Relaxed structures: La3Mg on amorphous HfO2

The learned potential PET-MAD made the oxide and the electrode by melting and quenching. DFT then relaxed the atoms toward forces of 0.1 eV/Å.

A periodic stack of oxide and electrode (Hf42La27Mg9O84), relaxed in r2SCAN:
162
Lattice="10.5 0 0 0 10.5 0 0 0 25.8006" pbc="T T T"
O 2.852 8.006 0.216
Hf 4.861 5.599 0.516
Hf 1.095 1.089 0.576
O 7.434 9.319 0.581
O 9.288 0.821 0.667
Hf 7.913 3.713 0.738
O 9.387 7.469 0.778
Hf 3.87 2.713 0.998
O 6.932 5.425 1.101
O 5.254 1.069 1.163
Hf 1.073 7.321 1.186
O 0.487 9.423 1.198
Hf 7.388 7.429 1.306
O 1.835 3.012 1.383
O 5.326 7.407 1.526
O 2.613 0.149 1.639
Hf 4.036 9.251 1.555
O 1.017 5.396 1.861
O 9.538 3.335 1.976
O 7.21 2.421 2.137
O 4.242 4.514 2.061
O 0.555 1.324 2.651
Hf 8.971 1.319 2.694
O 2.648 8.174 2.731
O 7.411 0.083 3.094
O 3.953 2.277 3.055
Hf 0.692 3.635 3.147
Hf 5.83 1.352 3.225
Hf 1.117 9.879 3.221
O 0.41 7.69 3.253
O 7.746 7.906 3.289
O 4.81 9.89 3.325
O 7.752 5.54 3.769
O 9.733 10.14 4.007
Hf 4.126 4.029 4.104
O 4.375 6.082 4.11
O 2.19 4.774 4.248
Hf 9.457 6.742 4.335
Hf 2.342 6.891 4.316
O 9.993 4.759 4.37
Hf 6.21 6.704 4.414
O 8.757 2.268 4.48
O 5.98 3.143 4.545
O 2.439 10.438 4.657
Hf 7.788 9.641 4.872
O 0.915 2.573 5.04
O 6.037 0.579 5.247
Hf 7.991 4.06 5.196
Hf 4.307 9.635 5.297
O 6.095 8.433 5.448
O 0.741 6.894 5.612
O 3.277 7.997 5.623
O 8.718 7.963 5.753
O 3.719 3.046 5.919
O 6.434 5.521 5.968
Hf 2.268 1.511 6.121
Hf 9.7 1.686 6.24
O 8.515 0.01 6.537
Hf 5.508 2.099 6.514
La 0.748 4.629 6.546
O 0.697 0.325 6.632
O 3.992 0.524 6.794
O 7.438 2.69 6.815
La 0.074 8.731 7.158
La 7.283 6.894 7.645
La 8.589 4.029 8.53
La 7.604 0.617 8.767
Mg 0.812 2.065 8.944
La 3.941 0.573 9.438
Mg 5.585 3.202 10.054
La 3.438 5.97 10.248
Mg 5.619 8.45 10.154
La 0.157 5.623 10.464
La 8.72 8.746 10.778
La 7.293 5.694 11.296
La 1.645 9.875 11.456
La 8.957 2.057 11.608
La 2.125 3.447 11.916
La 5.451 0.468 12.545
La 0.39 7.067 13.149
La 4.481 7.578 13.109
La 5.375 4.218 13.508
La 9.653 0.133 14.081
La 7.755 7.813 14.115
La 2.546 1.77 14.728
La 10.045 4.164 14.837
Mg 2.239 9.068 14.89
Mg 2.598 5.562 15.348
La 7.446 1.787 15.483
Mg 5.068 9.866 15.688
Mg 5.496 6.738 16.211
La 10.432 7.072 16.829
Mg 7.643 5.092 16.899
Mg 0.564 10.43 17.026
La 4.518 3.566 17.362
La 3.336 8.093 18.045
La 7.024 9.137 18.549
La 9.726 2.597 18.551
O 0.696 0.601 19.149
O 3.549 5.611 19.062
O 3.928 2.295 19.203
Hf 1.589 5.255 19.203
O 0.278 6.86 19.362
Hf 0.502 9.127 19.667
O 1.271 3.227 19.801
O 7.972 2.268 19.895
O 5.968 3.913 19.867
Hf 5.385 5.866 19.859
O 5.158 7.977 19.856
Hf 2.395 1.43 20.091
Hf 5.814 1.756 20.09
O 8.885 8.908 20.096
O 9.598 4.591 20.347
O 2.556 9.603 20.292
O 7.299 6.002 20.869
Hf 9.338 6.716 20.88
O 6.552 10.323 20.929
Hf 4.511 9.492 21.045
Hf 7.758 3.87 21.154
O 1.976 5.271 21.307
O 4.145 1.037 21.393
O 0.32 8.107 21.512
Hf 0.558 3.854 21.834
O 4.738 5.909 21.817
Hf 8.188 9.704 21.917
O 1.735 2.001 22.008
O 6.561 2.393 21.975
O 9.966 0.101 22.273
O 8.088 7.803 22.382
O 9.33 2.895 22.476
O 9.834 5.693 22.57
O 5.332 8.53 22.734
Hf 6.401 6.693 22.928
Hf 0.944 9.184 23.02
O 7.076 4.734 23.125
Hf 3.074 5.446 23.058
O 4.088 3.499 23.157
O 2.37 7.408 23.239
Hf 3.286 1.588 23.303
O 2.89 9.987 23.285
O 1.455 4.274 23.599
Hf 5.996 3.148 23.723
Hf 9.447 1.547 23.941
O 5.25 1.209 24.016
O 8.049 10.396 24.03
O 10.083 8.298 24.157
Hf 3.848 8.369 24.216
O 4.74 6.45 24.345
Hf 9.357 6.371 24.398
O 0.424 0.088 24.615
O 7.425 6.97 24.774
O 7.635 2.329 24.925
O 0.228 2.54 25.112
O 0.781 6.33 25.244
O 2.83 1.714 25.261
Hf 6.417 0.369 25.406
O 9.333 4.676 25.453
O 3.118 4.753 25.534
O 4.958 9.479 25.499
O 5.526 3.656 25.735
Hf 1.07 4.356 25.682
Hf 9.376 9.412 25.707

A periodic stack of oxide and electrode (Hf42La27Mg9O84), relaxed in r2SCAN:
162
Lattice="10.5 0 0 0 10.5 0 0 0 25.4334" pbc="T T T"
Hf 8.586 4.971 0.114
Hf 5.994 2.032 0.325
Hf 5.982 7.02 0.336
Hf 8.9 9.513 0.331
O 2.131 0.383 0.584
O 2.418 7.909 0.872
O 4.8 0.396 0.968
O 7.236 8.597 1.004
O 7.42 0.698 1.124
O 10.25 8.068 1.073
O 4.393 3.097 1.276
O 4.694 5.709 1.485
O 7.36 5.873 1.463
O 0.079 2.267 1.611
O 2.218 5.074 1.581
O 4.725 8.3 1.608
O 9.805 5.143 1.743
O 6.916 3.032 2.011
O 9.57 10.24 2.075
Hf 2.831 0.831 2.431
Hf 6.14 9.811 2.403
Hf 0.817 3.969 2.492
Hf 3.277 6.919 2.456
Hf 8.688 1.654 2.564
Hf 5.277 4.085 2.867
Hf 0.088 8.645 3.014
O 2.345 2.561 3.201
Hf 8.403 5.512 3.285
O 4.401 0.092 3.414
O 1.458 7.162 3.381
O 1.547 10.149 3.42
O 9.114 3.596 3.591
O 7.373 0.508 3.666
O 9.198 7.234 3.837
O 6.449 5.463 3.859
O 3.631 5.149 3.991
O 6.104 8.65 4.101
O 9.702 1.341 4.367
O 4.848 2.866 4.408
O 0.967 4.424 4.441
O 3.77 7.64 4.375
O 9.886 9.378 4.856
Hf 2.888 3.368 5.133
Hf 2.182 6.346 5.243
Hf 4.627 9.625 5.218
Hf 5.446 6.628 5.342
Hf 0.85 0.186 5.494
Hf 9.909 3.138 5.497
Hf 8.149 0.47 5.587
O 1.345 2.175 5.762
O 2.759 10.078 5.928
O 5.972 0.491 6.007
O 7.815 2.572 5.992
Hf 9.218 7.666 5.955
O 0.72 7.197 6.248
Hf 5.764 2.56 6.27
O 5.59 4.749 6.301
O 7.244 7 6.263
O 2.287 4.74 6.54
O 4.878 8.294 6.73
O 9.792 1.105 6.824
O 8.303 9.361 6.82
O 3.813 2.587 6.897
La 7.706 5.04 7.529
La 2.488 8.645 7.912
La 0.402 5.482 8.137
La 4.074 5.023 8.168
La 6.557 8.757 8.228
La 1.712 1.858 8.279
Mg 9.837 9.807 8.277
La 8.581 2.355 8.792
La 5.036 1.898 9.699
La 8.865 7.108 10.754
Mg 6.329 4.62 10.948
Mg 5.073 7.228 11.034
La 2.427 4.04 11.078
La 7.038 10.317 11.437
La 3.201 0.139 11.564
La 10.292 0.016 11.681
La 1.748 7.349 11.707
La 9.303 3.536 12.161
La 5.376 2.357 13.626
La 3.986 5.064 13.824
Mg 1.713 2.335 14.113
La 7.295 5.806 14.117
La 5.226 8.674 14.053
La 9.02 8.261 14.345
La 1.815 8.649 14.392
Mg 0.646 5.391 14.538
Mg 7.946 0.835 14.553
Mg 9.177 3.31 15.702
Mg 0.076 0.516 15.882
La 3.826 0.288 16.421
Mg 6.145 7.375 16.893
La 9.472 6.809 17.09
La 2.829 7.367 17.325
La 6.103 4.014 17.439
La 7.579 0.284 18.003
O 2.042 1.426 18.042
La 1.186 3.583 18.007
O 0.648 7.926 18.554
Hf 0.901 9.966 18.681
O 3.069 9.598 18.781
O 5.241 0.475 18.983
O 7.497 2.32 19.34
O 4.382 3.119 19.258
O 9.543 10.228 19.44
Hf 3.419 1.167 19.473
O 9.399 5.643 19.532
O 6.769 4.718 19.608
Hf 4.904 8.736 19.575
O 7.036 8.8 19.631
O 2.156 5.562 19.672
O 10.349 2.875 19.788
Hf 4.208 5.387 19.884
Hf 7.388 6.718 19.967
Hf 8.634 3.865 20.323
Hf 0.604 6.764 20.336
O 5.413 6.911 20.53
O 1.687 0.518 20.559
Hf 5.897 2.403 20.603
O 9.098 7.804 20.965
Hf 8.343 9.782 21.042
O 1.433 8.357 21.187
O 6.64 0.429 21.31
O 4.126 1.559 21.413
O 4.312 9.286 21.514
Hf 0.445 1.941 21.589
O 4.929 4.252 21.607
O 7.641 5.691 21.875
O 9.256 0.854 22.002
O 7.199 3.06 22.021
O 1.897 3.356 22.091
O 9.608 3.579 22.148
O 0.15 6.047 22.176
Hf 2.444 9.678 22.176
O 7.501 8.807 22.736
Hf 8.859 7.093 22.935
Hf 5.817 10.001 22.96
O 1.617 0.889 23.138
Hf 3.313 2.198 23.111
Hf 6.205 4.699 23.088
Hf 0.649 4.403 23.443
Hf 8.559 2.17 23.479
O 3.988 0.261 23.739
O 2.22 8.709 23.935
O 6.716 1.017 24.018
O 9.846 8.501 24.078
O 4.733 3.14 24.172
O 7.437 6.326 24.34
O 2.043 5.708 24.371
O 4.952 5.709 24.414
O 5.253 8.563 24.448
O 9.956 5.96 24.484
O 2.104 3.137 24.715
O 7.264 3.583 24.657
O 9.442 0.719 24.769
O 9.826 3.403 24.833
Hf 0.971 7.426 24.928
Hf 0.677 1.663 25.07
Hf 3.522 4.6 25.415
Hf 3.645 9.399 25.378
